Relaxed crystal structures

HfCrGe (P4/nmm), no spin, relaxed in r2SCAN:
{"group": "P4/nmm", "origin": 2, "cell": {"a": 3.673, "c": 7.002}, "sites": [["Hf", "2c", 0.25, 0.25, 0.3544], ["Cr", "2a", 0.75, 0.25, 0], ["Ge", "2c", 0.25, 0.25, 0.7554]]}

TaVGe (P4/nmm), relaxed in r2SCAN:
{"group": "P4/nmm", "origin": 2, "cell": {"a": 3.587, "c": 7.069}, "sites": [["Ta", "2c", 0.25, 0.25, 0.3632], ["V", "2a", 0.75, 0.25, 0], ["Ge", "2c", 0.25, 0.25, 0.7425]]}

TaCrGe (P4/nmm), relaxed in r2SCAN:
{"group": "P4/nmm", "origin": 2, "cell": {"a": 3.646, "c": 6.901}, "sites": [["Ta", "2c", 0.25, 0.25, 0.3567], ["Cr", "2a", 0.75, 0.25, 0], ["Ge", "2c", 0.25, 0.25, 0.7409]]}

TaCoGe (P4/nmm), relaxed in r2SCAN:
{"group": "P4/nmm", "origin": 2, "cell": {"a": 3.674, "c": 6.205}, "sites": [["Ta", "2c", 0.25, 0.25, 0.3302], ["Co", "2a", 0.75, 0.25, 0], ["Ge", "2c", 0.25, 0.25, 0.7572]]}

TaFeGe (P4/nmm), relaxed in r2SCAN:
{"group": "P4/nmm", "origin": 2, "cell": {"a": 3.576, "c": 6.899}, "sites": [["Ta", "2c", 0.25, 0.25, 0.367], ["Fe", "2a", 0.75, 0.25, 0], ["Ge", "2c", 0.25, 0.25, 0.7522]]}

NbCoGe (P4/nmm), relaxed in r2SCAN:
{"group": "P4/nmm", "origin": 2, "cell": {"a": 3.681, "c": 6.249}, "sites": [["Nb", "2c", 0.25, 0.25, 0.3305], ["Co", "2a", 0.75, 0.25, 0], ["Ge", "2c", 0.25, 0.25, 0.759]]}
